Relaxed structures from a DFT study of Y on Al's site at the intrinsic stacking fault on (111) in AlP (F-43m)

They can include metastable forms, forms that only their symmetry keeps from distorting, and reference structures, such as a clean host or a free molecule. Many lattices were held, and may come from another functional. Learned potentials proposed many of the starting structures, and made any amorphous part.

A periodic cell with the fault and a point defect at one site (95 Al, 96 P and 1 Y atoms), relaxed in r2SCAN:
192
Lattice="11.6084 -6.7021 0 0 13.4042 0 0 0 25.2968" pbc="T T T"
P 5.803 -3.35 2.352
P 9.679 -3.354 2.361
P 0.001 0 2.358
P 3.87 0.001 2.358
P 7.739 0.001 2.352
P 5.8 3.349 2.361
P 1.935 3.351 2.358
P 9.675 3.352 2.351
P 0 6.701 2.351
P 3.87 6.701 2.351
P 7.74 6.703 2.351
P 1.935 10.059 2.361
Al 7.737 -4.466 3.137
Al 5.805 -1.117 3.142
Al 9.672 -1.116 3.137
Al 7.741 2.236 3.137
Al 1.935 5.586 3.141
Al 5.807 5.586 3.137
Al 9.673 5.585 3.141
Al 0.001 8.934 3.137
Al 3.869 8.934 3.137
Al 1.935 -1.111 3.152
Al 0.006 2.231 3.152
Al 3.865 2.231 3.152
P 7.733 -4.464 5.503
P 1.935 -1.11 5.525
P 5.804 -1.117 5.51
P 9.667 -1.115 5.503
P 0.006 2.231 5.525
P 3.864 2.231 5.526
P 7.745 2.238 5.503
P 1.935 5.585 5.51
P 5.811 5.588 5.503
P 9.674 5.585 5.51
P 0.001 8.929 5.503
P 3.868 8.929 5.503
Al 9.664 -5.58 6.287
Al 7.737 -2.234 6.3
Al 11.6 -2.229 6.288
Al 1.935 1.117 6.344
Al 5.814 1.122 6.288
Al 9.674 1.116 6.295
Al 3.879 4.474 6.288
Al 7.74 4.469 6.3
Al 1.935 7.817 6.3
Al 5.804 7.819 6.295
Al 0 11.16 6.287
Al 3.87 11.16 6.288
P 11.587 -2.22 8.649
P 5.827 1.128 8.65
P 11.607 4.442 8.649
P 3.89 4.482 8.649
P 9.65 7.83 8.648
P 3.871 11.145 8.65
P 7.737 -2.233 8.671
P 1.935 1.117 8.742
P 9.673 1.117 8.662
P 7.741 4.469 8.671
P 1.935 7.816 8.671
P 5.804 7.819 8.662
Al 3.924 -0.031 9.426
Al 1.935 3.413 9.425
Al 11.554 6.67 9.423
Al 9.67 -3.35 9.466
Al 7.747 0 9.468
Al 11.604 0.007 9.467
Al 9.67 3.343 9.467
Al 5.808 3.353 9.467
Al 3.873 6.709 9.468
Al 7.731 6.702 9.468
Al 1.935 10.049 9.466
Al 5.808 10.046 9.468
P 9.684 -3.358 11.848
P 4.129 -0.15 11.755
P 7.79 -0.016 11.844
P 11.595 0.053 11.844
P 5.795 3.345 11.848
P 9.634 3.312 11.844
P 1.936 3.655 11.753
P 11.342 6.547 11.75
P 7.685 6.687 11.844
P 3.882 6.755 11.844
P 5.843 10.016 11.844
P 1.935 10.065 11.848
Y 1.929 1.116 12.506
Al 7.748 -2.24 12.642
Al 11.576 -2.161 12.645
Al 5.883 1.108 12.645
Al 11.56 4.402 12.645
Al 3.903 4.541 12.645
Al 7.73 4.463 12.642
Al 1.934 7.83 12.642
Al 9.593 7.809 12.644
Al 3.917 11.106 12.645
Al 9.673 1.116 12.659
Al 5.803 7.819 12.659
P 3.873 -2.237 15.023
P 7.739 -2.234 15.021
P 5.808 1.115 15.023
P 9.674 1.116 15.034
P 0 4.472 15.022
P 3.87 4.472 15.023
P 7.739 4.468 15.021
P 11.605 4.465 15.023
P 1.935 7.819 15.021
P 5.804 7.819 15.034
P 9.669 7.817 15.022
P 1.935 1.117 15.186
Al 5.807 -3.351 15.817
Al 9.672 -3.351 15.809
Al 3.887 -0.011 15.846
Al 7.74 -0.002 15.817
Al 1.935 3.371 15.847
Al 5.806 3.352 15.81
Al 9.671 3.35 15.817
Al 0.001 6.704 15.817
Al 3.868 6.704 15.817
Al 7.737 6.7 15.817
Al 11.592 6.692 15.846
Al 1.935 10.052 15.81
P 5.808 -3.351 18.186
P 9.675 -3.352 18.178
P 3.887 -0.01 18.21
P 7.741 -0.004 18.186
P 1.935 3.371 18.21
P 5.803 3.35 18.179
P 9.67 3.351 18.186
P 0.002 6.705 18.186
P 3.867 6.706 18.186
P 7.737 6.699 18.186
P 11.59 6.692 18.209
P 1.935 10.055 18.179
Al 7.742 -4.47 18.97
Al 1.935 -1.117 18.973
Al 5.816 -1.124 18.991
Al 9.678 -1.119 18.97
Al 0 2.234 18.973
Al 3.87 2.234 18.973
Al 7.737 2.231 18.97
Al 1.935 5.599 18.991
Al 5.801 5.584 18.97
Al 9.662 5.578 18.991
Al 0 8.94 18.97
Al 3.87 8.94 18.97
P 7.741 -4.469 21.339
P 1.935 -1.118 21.342
P 9.676 -1.118 21.339
P 0 2.235 21.342
P 3.871 2.234 21.342
P 7.738 2.233 21.339
P 5.803 5.585 21.339
P 0 8.939 21.339
P 3.87 8.939 21.339
P 5.811 -1.121 21.356
P 1.935 5.593 21.355
P 9.667 5.581 21.355
Al 9.674 -5.585 22.13
Al 3.87 -2.233 22.13
Al 7.746 -2.238 22.134
Al 1.935 1.117 22.127
Al 5.804 1.117 22.13
Al 9.674 1.117 22.124
Al 0.001 4.468 22.13
Al 3.87 4.468 22.13
Al 7.733 4.464 22.133
Al 1.935 7.827 22.134
Al 5.805 7.82 22.124
Al 0 11.171 22.13
P 9.675 -5.585 24.498
P 3.869 -2.233 24.498
P 7.744 -2.236 24.501
P 1.935 1.117 24.496
P 5.804 1.117 24.498
P 9.674 1.117 24.493
P 0.001 4.467 24.498
P 3.87 4.468 24.498
P 7.735 4.466 24.501
P 1.935 7.825 24.501
P 5.805 7.82 24.493
P 0.001 11.171 24.498
Al 5.805 -3.351 25.281
Al 9.678 -3.353 25.289
Al 0.001 0.001 25.285
Al 3.869 0.001 25.285
Al 7.74 0 25.281
Al 5.801 3.349 25.289
Al 1.936 3.35 25.285
Al 9.674 3.351 25.28
Al 0.001 6.702 25.281
Al 3.87 6.703 25.281
Al 7.739 6.702 25.28
Al 1.935 10.058 25.289

A periodic cell with the fault and a point defect at one site (95 Al, 96 P and 1 Y atoms), relaxed in r2SCAN:
192
Lattice="11.6084 -6.7021 0 0 13.4042 0 0 0 25.2968" pbc="T T T"
P 9.673 -3.353 2.347
P 5.79 -3.343 2.338
P 3.869 0.002 2.347
P 1.936 3.349 2.347
P 5.819 3.359 2.338
P 9.676 3.351 2.347
P 0 6.685 2.338
P 7.74 6.704 2.347
P 1.933 10.053 2.347
P 0 0 2.353
P 7.739 0 2.356
P 3.87 6.702 2.356
Al 7.723 -4.459 3.111
Al 1.936 -1.117 3.138
Al 5.801 -1.114 3.139
Al 9.673 -1.122 3.139
Al 0 2.235 3.138
Al 3.886 2.243 3.111
Al 7.744 2.236 3.139
Al 1.936 5.58 3.139
Al 5.808 5.589 3.139
Al 9.673 5.585 3.138
Al 0 8.917 3.111
Al 3.865 8.938 3.139
P 7.707 -4.45 5.467
P 1.933 -1.116 5.509
P 5.797 -1.111 5.51
P 9.673 -1.126 5.51
P 0 2.232 5.509
P 7.748 2.237 5.51
P 3.902 2.253 5.468
P 1.936 5.576 5.51
P 5.812 5.591 5.51
P 9.676 5.586 5.509
P 0 8.899 5.467
P 3.861 8.94 5.51
Al 9.633 -5.562 6.245
Al 1.976 1.14 6.245
Al 0 11.123 6.245
Al 3.867 -2.232 6.305
Al 7.73 -2.23 6.296
Al 5.813 1.123 6.296
Al 9.675 1.107 6.296
Al 0 4.464 6.305
Al 3.879 4.472 6.296
Al 7.742 4.47 6.305
Al 1.934 7.809 6.296
Al 5.796 7.825 6.296
P 9.455 -5.459 8.58
P 2.154 1.243 8.58
P 0.001 10.917 8.58
P 3.86 -2.228 8.679
P 7.703 -2.205 8.668
P 5.847 1.134 8.668
P 9.667 1.071 8.668
P 0 4.456 8.679
P 3.906 4.496 8.668
P 7.75 4.474 8.679
P 1.942 7.773 8.668
P 5.761 7.836 8.668
Al 5.794 -3.345 9.474
Al 9.63 -3.3 9.468
Y 0 0 9.479
Al 3.936 0.013 9.468
Al 7.739 0 9.475
Al 9.652 3.287 9.468
Al 1.979 3.401 9.468
Al 5.816 3.357 9.474
Al 0 6.689 9.474
Al 3.87 6.702 9.475
Al 7.673 6.715 9.468
Al 1.957 9.989 9.468
P 5.805 -3.351 11.853
P 9.672 -3.352 11.85
P 3.87 0.002 11.851
P 7.739 0 11.852
P 1.937 3.35 11.851
P 9.676 3.349 11.85
P 5.804 3.351 11.853
P 0.001 6.702 11.853
P 3.87 6.702 11.852
P 7.739 6.704 11.85
P 1.933 10.051 11.851
P 0 0 12.12
Al 3.87 -2.234 12.648
Al 7.739 -2.232 12.648
Al 5.806 1.116 12.648
Al 9.673 1.116 12.648
Al 0 4.468 12.647
Al 3.87 4.47 12.648
Al 7.739 4.468 12.647
Al 1.937 7.818 12.648
Al 5.803 7.818 12.648
Al 9.641 -5.567 12.709
Al 1.968 1.136 12.709
Al 0 11.132 12.709
P 3.866 -2.232 15.026
P 7.736 -2.232 15.025
P 5.808 1.118 15.025
P 9.674 1.113 15.025
P 0 4.463 15.026
P 3.873 4.47 15.025
P 7.743 4.47 15.026
P 1.936 7.815 15.025
P 5.801 7.82 15.025
P 9.651 -5.572 15.073
P 1.958 1.13 15.073
P 0 11.143 15.073
Al 5.802 -3.35 15.811
Al 9.668 -3.338 15.832
Al 0.001 0 15.801
Al 3.884 -0.002 15.832
Al 7.739 0 15.812
Al 9.666 3.339 15.832
Al 1.941 3.364 15.832
Al 5.807 3.353 15.811
Al 0 6.699 15.811
Al 3.87 6.702 15.812
Al 7.725 6.7 15.832
Al 1.944 10.042 15.832
P 5.805 -3.352 18.18
P 9.673 -3.344 18.195
P 0 0 18.175
P 3.876 -0.003 18.195
P 7.739 0 18.181
P 9.668 3.347 18.195
P 1.935 3.358 18.195
P 5.804 3.351 18.18
P 0 6.703 18.18
P 3.87 6.702 18.181
P 7.733 6.699 18.195
P 1.941 10.049 18.195
Al 7.738 -4.468 18.972
Al 1.933 -1.116 18.968
Al 5.81 -1.12 18.975
Al 9.674 -1.111 18.975
Al 0 2.232 18.968
Al 3.871 2.235 18.972
Al 7.734 2.231 18.975
Al 1.935 5.591 18.975
Al 5.8 5.582 18.975
Al 9.676 5.586 18.968
Al 0 8.935 18.972
Al 3.875 8.933 18.975
P 7.739 -4.468 21.34
P 1.934 -1.116 21.335
P 5.807 -1.118 21.341
P 9.674 -1.115 21.341
P 0 2.232 21.335
P 3.87 2.234 21.34
P 7.737 2.232 21.341
P 1.935 5.587 21.341
P 5.802 5.584 21.34
P 9.676 5.586 21.335
P 0 8.936 21.34
P 3.872 8.934 21.341
Al 9.674 -5.585 22.123
Al 3.869 -2.233 22.119
Al 7.74 -2.234 22.127
Al 1.935 1.117 22.123
Al 5.804 1.116 22.127
Al 9.673 1.118 22.127
Al 0 4.466 22.119
Al 3.869 4.468 22.127
Al 7.741 4.469 22.119
Al 1.936 7.82 22.127
Al 5.805 7.818 22.127
Al 0 11.171 22.123
P 9.675 -5.585 24.491
P 3.866 -2.232 24.485
P 7.739 -2.233 24.494
P 1.935 1.117 24.491
P 5.805 1.117 24.494
P 9.674 1.116 24.494
P 0 4.463 24.484
P 3.87 4.468 24.494
P 7.743 4.47 24.485
P 1.935 7.818 24.494
P 5.804 7.819 24.494
P 0 11.171 24.491
Al 9.675 -3.351 25.276
Al 5.798 -3.348 25.271
Al 0 0 25.28
Al 3.869 0 25.276
Al 7.739 0 25.282
Al 1.934 3.351 25.276
Al 5.811 3.355 25.271
Al 9.674 3.352 25.276
Al 0 6.695 25.271
Al 3.87 6.702 25.282
Al 7.74 6.702 25.276
Al 1.935 10.054 25.276

A periodic cell with the fault and a point defect at one site (95 Al, 96 P and 1 Y atoms), relaxed in r2SCAN:
192
Lattice="11.6084 -6.7021 0 0 13.4042 0 0 0 25.2968" pbc="T T T"
P 5.81 -3.354 2.364
P 9.675 -3.352 2.362
P 0.001 0 2.359
P 3.869 0 2.362
P 7.74 0 2.354
P 5.8 3.348 2.364
P 1.935 3.35 2.362
P 9.675 3.352 2.362
P 0.001 6.707 2.364
P 3.87 6.702 2.354
P 7.74 6.702 2.362
P 1.935 10.054 2.362
Al 1.934 -1.116 3.148
Al 5.806 -1.117 3.143
Al 9.674 -1.116 3.143
Al 0.001 2.233 3.149
Al 7.739 2.233 3.143
Al 1.936 5.586 3.143
Al 5.804 5.585 3.143
Al 9.676 5.586 3.149
Al 3.871 8.935 3.143
Al 7.743 -4.47 3.153
Al 3.867 2.232 3.153
Al 0.001 8.94 3.153
P 7.744 -4.471 5.522
P 1.934 -1.117 5.519
P 5.805 -1.116 5.51
P 9.673 -1.117 5.51
P 0.001 2.233 5.519
P 3.865 2.231 5.522
P 7.74 2.233 5.51
P 1.937 5.585 5.51
P 5.804 5.586 5.51
P 9.675 5.585 5.519
P 0 8.941 5.522
P 3.869 8.934 5.51
Al 9.679 -5.588 6.314
Al 3.872 -2.236 6.295
Al 7.738 -2.234 6.298
Al 1.931 1.114 6.314
Al 5.806 1.118 6.298
Al 9.674 1.115 6.298
Al 0 4.471 6.295
Al 3.871 4.468 6.298
Al 7.737 4.466 6.295
Al 1.935 7.817 6.298
Al 5.804 7.82 6.298
Al 0.001 11.175 6.314
P 9.678 -5.588 8.688
P 3.875 -2.237 8.66
P 7.736 -2.232 8.664
P 1.931 1.114 8.687
P 5.808 1.119 8.664
P 9.674 1.113 8.664
P 0 4.473 8.66
P 3.873 4.47 8.664
P 7.735 4.465 8.66
P 1.935 7.814 8.664
P 5.801 7.821 8.664
P 0 11.175 8.688
Al 5.806 -3.352 9.464
Al 9.673 -3.341 9.452
Al 0 0 9.508
Al 3.879 -0.005 9.452
Al 7.739 0 9.461
Al 5.803 3.35 9.464
Al 9.665 3.345 9.452
Al 1.935 3.361 9.452
Al 0 6.704 9.464
Al 3.87 6.702 9.461
Al 7.73 6.697 9.452
Al 1.944 10.047 9.452
P 5.809 -3.354 11.842
P 9.673 -3.325 11.82
P 3.893 -0.013 11.82
P 7.739 -0.001 11.834
P 5.8 3.348 11.842
P 9.651 3.337 11.82
P 1.936 3.377 11.82
P 0 6.707 11.842
P 3.87 6.702 11.834
P 7.716 6.689 11.82
P 1.957 10.039 11.82
P 0 0 11.913
Al 9.619 -5.554 12.592
Al 3.875 -2.238 12.635
Al 7.736 -2.227 12.638
Al 1.989 1.148 12.592
Al 5.813 1.116 12.638
Al 9.669 1.11 12.638
Al 0 4.474 12.635
Al 3.873 4.475 12.638
Al 7.734 4.465 12.635
Al 1.94 7.812 12.638
Al 5.796 7.818 12.638
Al 0 11.107 12.592
P 9.411 -5.433 14.92
P 2.198 1.269 14.92
P 0 10.866 14.921
P 3.862 -2.23 15.014
P 7.702 -2.197 15.015
P 5.854 1.131 15.015
P 9.661 1.066 15.015
P 0 4.459 15.014
P 3.907 4.504 15.015
P 7.747 4.472 15.014
P 1.948 7.769 15.015
P 5.754 7.832 15.016
Y 0 0 15.667
Al 5.796 -3.347 15.807
Al 9.631 -3.286 15.81
Al 3.948 0.004 15.81
Al 7.739 0 15.825
Al 9.639 3.281 15.81
Al 1.978 3.416 15.81
Al 5.813 3.356 15.808
Al 0 6.692 15.808
Al 3.869 6.702 15.826
Al 7.662 6.706 15.81
Al 1.97 9.983 15.81
P 5.803 -3.35 18.179
P 9.675 -3.348 18.181
P 3.873 -0.002 18.181
P 7.739 0 18.194
P 9.671 3.35 18.181
P 1.935 3.354 18.181
P 5.806 3.352 18.179
P 0 6.7 18.179
P 3.87 6.702 18.194
P 7.736 6.7 18.181
P 1.938 10.052 18.181
P 0.001 0 18.348
Al 7.738 -4.467 18.966
Al 1.951 -1.126 19.009
Al 5.805 -1.119 18.978
Al 9.675 -1.116 18.978
Al 3.871 2.235 18.967
Al 7.738 2.235 18.978
Al 0 2.252 19.009
Al 1.934 5.586 18.978
Al 5.804 5.583 18.978
Al 9.659 5.576 19.008
Al 0.001 8.934 18.966
Al 3.871 8.937 18.978
P 7.741 -4.469 21.337
P 5.806 -1.12 21.347
P 9.676 -1.114 21.347
P 3.869 2.233 21.337
P 7.736 2.234 21.347
P 1.933 5.588 21.347
P 5.803 5.582 21.347
P 0.001 8.938 21.337
P 3.874 8.937 21.347
P 1.952 -1.127 21.371
P 0.001 2.254 21.371
P 9.657 5.575 21.371
Al 9.673 -5.585 22.133
Al 7.743 -2.236 22.13
Al 1.936 1.117 22.133
Al 5.802 1.115 22.13
Al 9.674 1.12 22.13
Al 3.867 4.466 22.13
Al 1.935 7.823 22.13
Al 5.808 7.817 22.13
Al 0 11.169 22.133
Al 3.882 -2.24 22.152
Al 0.001 4.481 22.152
Al 7.728 4.461 22.152
P 9.673 -5.585 24.502
P 3.877 -2.238 24.516
P 7.742 -2.235 24.499
P 1.936 1.118 24.502
P 5.803 1.116 24.499
P 9.675 1.119 24.499
P 0.001 4.475 24.516
P 3.868 4.467 24.499
P 7.733 4.464 24.516
P 1.935 7.822 24.499
P 5.807 7.818 24.499
P 0.001 11.169 24.502
Al 5.811 -3.355 25.294
Al 9.675 -3.351 25.29
Al 0.001 0 25.286
Al 3.87 0 25.29
Al 7.74 0 25.283
Al 5.798 3.347 25.294
Al 1.935 3.351 25.29
Al 9.674 3.351 25.291
Al 0.001 6.71 25.294
Al 3.87 6.702 25.283
Al 7.74 6.702 25.29
Al 1.935 10.054 25.29

A periodic cell with the fault and a point defect at one site (95 Al, 96 P and 1 Y atoms), relaxed in r2SCAN:
192
Lattice="11.6084 -6.7021 0 0 13.4042 0 0 0 25.2968" pbc="T T T"
P 9.641 -3.332 2.307
P 0.002 0.001 2.349
P 3.868 0.001 2.348
P 11.607 -0.009 2.35
P 1.934 3.349 2.349
P 5.836 3.37 2.307
P 9.682 3.355 2.35
P 1.935 10.016 2.308
P 5.796 -3.347 2.35
P 7.732 0.006 2.35
P 3.871 6.694 2.35
P 7.746 6.708 2.35
Al 7.731 -4.462 3.137
Al 11.568 -4.444 3.084
Al 5.801 -1.115 3.143
Al 9.665 -1.112 3.136
Al 7.747 2.24 3.136
Al 3.91 2.258 3.084
Al 1.935 5.582 3.143
Al 5.813 5.59 3.136
Al 9.677 5.587 3.143
Al 0.001 8.927 3.136
Al 3.869 8.927 3.137
Al 1.935 12.241 3.084
P 11.389 -4.341 5.418
P 4.088 2.361 5.418
P 1.935 12.036 5.418
P 5.797 -1.112 5.517
P 9.64 -1.088 5.509
P 7.78 2.25 5.509
P 11.601 2.191 5.509
P 1.935 5.576 5.516
P 5.839 5.613 5.509
P 9.682 5.59 5.516
P 3.877 8.893 5.509
P 7.697 8.952 5.51
Al 7.73 -2.228 6.309
Al 11.569 -2.182 6.302
Y 1.934 1.118 6.312
Al 5.869 1.126 6.303
Al 9.673 1.118 6.31
Al 11.584 4.408 6.303
Al 3.91 4.52 6.302
Al 7.749 4.474 6.309
Al 1.935 7.808 6.309
Al 5.804 7.819 6.31
Al 9.609 7.828 6.302
Al 3.895 11.11 6.303
P 9.675 -5.584 8.678
P 3.869 -2.233 8.679
P 7.738 -2.233 8.681
P 5.804 1.118 8.679
P 9.674 1.117 8.681
P 0 4.467 8.678
P 3.87 4.468 8.678
P 7.741 4.469 8.681
P 1.935 7.818 8.681
P 5.805 7.82 8.681
P 0.001 11.171 8.679
P 1.935 1.118 8.956
Al 5.803 -3.352 9.477
Al 9.673 -3.35 9.479
Al 3.902 -0.018 9.539
Al 7.74 0.002 9.477
Al 11.607 0 9.477
Al 1.935 3.388 9.54
Al 5.806 3.352 9.479
Al 9.675 3.35 9.477
Al 3.872 6.702 9.477
Al 7.739 6.704 9.477
Al 11.577 6.684 9.54
Al 1.935 10.052 9.479
P 5.807 -3.352 11.854
P 9.676 -3.352 11.857
P 3.894 -0.013 11.903
P 7.742 -0.001 11.854
P 5.802 3.35 11.857
P 9.672 3.35 11.854
P 1.935 3.379 11.903
P 0 6.705 11.854
P 3.87 6.705 11.854
P 7.737 6.701 11.854
P 11.585 6.689 11.903
P 1.935 10.057 11.857
Al 7.741 -2.235 12.647
Al 1.935 1.118 12.636
Al 9.674 1.117 12.646
Al 7.737 4.467 12.647
Al 1.935 7.822 12.647
Al 5.804 7.82 12.646
Al 11.599 -2.223 12.669
Al 5.819 1.12 12.669
Al 3.879 4.48 12.668
Al 11.604 4.455 12.669
Al 9.659 7.822 12.668
Al 3.874 11.157 12.669
P 9.669 -5.58 15.039
P 7.737 -2.232 15.024
P 11.602 -2.231 15.039
P 1.935 1.118 15.017
P 5.81 1.122 15.039
P 9.674 1.118 15.022
P 3.876 4.471 15.039
P 7.741 4.47 15.024
P 1.935 7.817 15.024
P 5.804 7.819 15.022
P 0.001 11.164 15.039
P 3.869 11.164 15.039
Al 5.806 -3.354 15.814
Al 9.668 -3.347 15.821
Al 0.002 0.002 15.807
Al 3.868 0.001 15.807
Al 7.743 0 15.814
Al 11.607 0.004 15.814
Al 1.935 3.35 15.807
Al 9.672 3.349 15.814
Al 5.81 3.355 15.821
Al 3.871 6.706 15.814
Al 7.736 6.702 15.814
Al 1.935 10.047 15.821
P 5.805 -3.352 18.18
P 9.672 -3.35 18.186
P 0.002 0.001 18.175
P 3.868 0.001 18.174
P 7.741 0 18.18
P 1.935 3.35 18.174
P 9.673 3.35 18.18
P 5.806 3.352 18.186
P -0.001 6.704 18.18
P 3.87 6.704 18.18
P 7.737 6.702 18.18
P 1.935 10.051 18.186
Al 7.738 -4.469 18.969
Al 1.935 -1.116 18.964
Al 5.803 -1.116 18.959
Al 9.674 -1.115 18.969
Al 0.001 2.234 18.964
Al 3.869 2.234 18.964
Al 7.74 2.233 18.969
Al 1.935 5.584 18.959
Al 5.804 5.587 18.969
Al 9.676 5.586 18.959
Al -0.001 8.936 18.969
Al 3.871 8.936 18.969
P 7.738 -4.468 21.336
P 1.935 -1.116 21.332
P 5.8 -1.114 21.324
P 9.673 -1.116 21.336
P 0.001 2.234 21.332
P 3.869 2.234 21.332
P 7.741 2.234 21.336
P 1.935 5.581 21.324
P 5.805 5.587 21.336
P 9.678 5.588 21.324
P 0 8.935 21.336
P 3.87 8.935 21.336
Al 9.674 -5.585 22.116
Al 3.87 -2.233 22.116
Al 7.732 -2.23 22.111
Al 1.935 1.117 22.12
Al 5.804 1.117 22.116
Al 9.674 1.117 22.124
Al 0.001 4.468 22.116
Al 3.869 4.468 22.116
Al 7.746 4.472 22.111
Al 1.935 7.812 22.111
Al 5.804 7.82 22.124
Al 0 11.171 22.116
P 9.675 -5.583 24.484
P 3.867 -2.234 24.484
P 7.724 -2.225 24.475
P 11.607 -2.236 24.484
P 1.935 1.117 24.489
P 5.803 1.119 24.484
P 9.674 1.117 24.493
P 3.87 4.466 24.484
P 7.754 4.477 24.475
P 1.935 7.802 24.475
P 5.804 7.819 24.493
P 0.002 11.17 24.484
Al 9.657 -3.341 25.248
Al 5.821 3.361 25.248
Al 1.935 10.034 25.248
Al 5.799 -3.349 25.276
Al -0.001 0 25.274
Al 3.87 0 25.274
Al 7.735 0.004 25.276
Al 11.607 -0.005 25.276
Al 1.935 3.352 25.274
Al 9.679 3.353 25.276
Al 3.871 6.697 25.276
Al 7.743 6.706 25.276

A periodic cell with the fault and a point defect at one site (95 Al, 96 P and 1 Y atoms), relaxed in r2SCAN:
192
Lattice="11.6084 -6.7021 0 0 13.4042 0 0 0 25.2968" pbc="T T T"
Al 3.903 -0.019 0.059
Al 1.936 3.389 0.059
Al 11.577 6.683 0.059
P 5.809 -3.352 2.365
P 9.676 -3.352 2.36
P 3.896 -0.015 2.416
P 7.742 -0.004 2.365
P 5.803 3.35 2.359
P 1.935 3.381 2.415
P 9.67 3.351 2.365
P 0.003 6.706 2.365
P 3.868 6.706 2.365
P 7.737 6.699 2.365
P 11.583 6.687 2.416
P 1.935 10.055 2.36
Al 5.801 5.584 3.15
Al 7.742 -4.471 3.15
Al 11.606 -4.466 3.162
Al 5.825 -1.129 3.183
Al 9.678 -1.118 3.15
Al 3.873 2.236 3.162
Al 7.737 2.231 3.15
Al 1.935 5.608 3.183
Al 9.655 5.574 3.183
Al -0.001 8.94 3.15
Al 3.872 8.94 3.15
Al 1.936 12.284 3.162
P 7.741 -4.469 5.52
P 11.607 -4.467 5.529
P 5.814 -1.123 5.545
P 9.676 -1.118 5.52
P 3.871 2.235 5.529
P 7.738 2.233 5.52
P 1.935 5.596 5.545
P 5.803 5.584 5.519
P 9.664 5.579 5.544
P 0 8.938 5.52
P 3.87 8.938 5.52
P 1.935 12.285 5.53
Al 9.672 -5.586 6.313
Al 3.871 -2.236 6.314
Al 7.748 -2.239 6.318
Al 1.935 1.117 6.311
Al 5.806 1.117 6.313
Al 9.674 1.117 6.305
Al 0 4.47 6.313
Al 3.87 4.47 6.313
Al 7.73 4.463 6.317
Al 1.935 7.829 6.318
Al 5.805 7.819 6.305
Al -0.001 11.169 6.313
P 9.673 -5.584 8.68
P 3.869 -2.235 8.68
P 7.742 -2.236 8.683
P 1.935 1.117 8.679
P 5.804 1.118 8.68
P 9.674 1.117 8.672
P -0.001 4.468 8.68
P 3.87 4.468 8.68
P 7.736 4.466 8.683
P 1.935 7.823 8.683
P 5.804 7.819 8.672
P 0 11.17 8.68
Al 9.675 -3.352 9.475
Al 0 0 9.47
Al 3.87 0 9.47
Al 7.74 0.001 9.468
Al 11.607 0.001 9.468
Al 9.674 3.35 9.468
Al 1.935 3.351 9.47
Al 5.803 3.35 9.475
Al 3.871 6.703 9.468
Al 7.738 6.703 9.468
Al 1.935 10.055 9.475
Al 5.804 10.052 9.468
P 9.672 -3.35 11.848
P 0 0.001 11.845
P 3.868 0 11.844
P 7.739 0.003 11.841
P 11.605 -0.001 11.842
P 9.676 3.349 11.841
P 1.934 3.35 11.844
P 5.805 3.352 11.847
P 3.872 6.701 11.842
P 7.738 6.705 11.841
P 1.934 10.052 11.848
P 5.802 10.051 11.841
Al 9.673 -5.586 12.634
Al 3.87 -2.234 12.634
Al 7.733 -2.231 12.628
Al 1.934 1.117 12.638
Al 5.804 1.117 12.634
Al 9.673 1.117 12.638
Al 0 4.468 12.634
Al 3.869 4.468 12.634
Al 7.744 4.471 12.627
Al 1.935 7.813 12.628
Al 5.804 7.819 12.638
Al -0.001 11.171 12.634
P 9.674 -5.583 15.008
P 7.725 -2.225 14.998
P 11.607 -2.235 15.008
P 1.935 1.117 15.013
P 5.804 1.119 15.008
P 9.674 1.117 15.014
P 3.871 4.467 15.008
P 7.754 4.477 14.998
P 1.935 7.803 14.999
P 5.804 7.819 15.014
P 0.002 11.17 15.008
P 3.867 11.17 15.008
Al 11.607 -6.703 15.796
Al 5.8 -3.35 15.797
Al 9.657 -3.341 15.771
Al 3.871 0 15.796
Al 7.736 0.004 15.798
Al 1.935 3.353 15.796
Al 5.821 3.361 15.771
Al 9.678 3.352 15.797
Al -0.001 6.698 15.797
Al 3.871 6.698 15.798
Al 7.742 6.706 15.798
Al 1.935 10.034 15.771
P 9.643 -3.332 18.127
P 5.836 3.369 18.127
P 1.935 10.016 18.127
P 5.797 -3.348 18.168
P 0.002 0.001 18.167
P 3.868 0.001 18.167
P 7.734 0.006 18.168
P 1.935 3.349 18.167
P 9.682 3.354 18.168
P -0.001 6.694 18.168
P 3.872 6.694 18.168
P 7.746 6.708 18.168
Al 11.569 -4.445 18.904
Al 3.909 2.257 18.903
Al 1.935 12.241 18.904
Al 7.732 -4.463 18.955
Al 5.802 -1.115 18.959
Al 9.666 -1.112 18.955
Al 7.748 2.239 18.955
Al 1.936 5.582 18.96
Al 5.813 5.589 18.955
Al 9.677 5.587 18.96
Al 0.001 8.927 18.955
Al 3.87 8.927 18.955
P 11.394 -4.343 21.238
P 4.086 2.359 21.238
P 1.936 12.037 21.238
P 5.798 -1.113 21.332
P 9.642 -1.089 21.328
P 7.781 2.249 21.328
P 11.602 2.191 21.328
P 1.936 5.577 21.333
P 5.839 5.613 21.328
P 9.682 5.589 21.333
P 3.879 8.893 21.328
P 7.699 8.951 21.328
Al 7.731 -2.228 22.125
Al 11.571 -2.182 22.12
Y 1.936 1.117 22.143
Al 5.869 1.125 22.12
Al 9.675 1.117 22.131
Al 11.584 4.408 22.12
Al 3.91 4.52 22.12
Al 7.749 4.473 22.125
Al 1.936 7.808 22.125
Al 5.805 7.819 22.131
Al 9.611 7.827 22.12
Al 3.896 11.111 22.12
P 9.675 -5.586 24.496
P 3.871 -2.233 24.496
P 7.739 -2.233 24.497
P 5.805 1.115 24.496
P 9.675 1.117 24.503
P 0.003 4.468 24.496
P 3.869 4.468 24.496
P 7.741 4.468 24.497
P 1.936 7.818 24.497
P 5.805 7.819 24.503
P 0 11.171 24.496
P 1.936 1.117 24.79
Al 5.806 -3.351 25.291
Al 9.675 -3.351 25.286
Al 7.741 -0.001 25.291
Al 5.805 3.351 25.286
Al 9.674 3.351 25.291
Al 0.002 6.703 25.291
Al 3.87 6.703 25.291
Al 7.74 6.701 25.291
Al 1.936 10.053 25.286
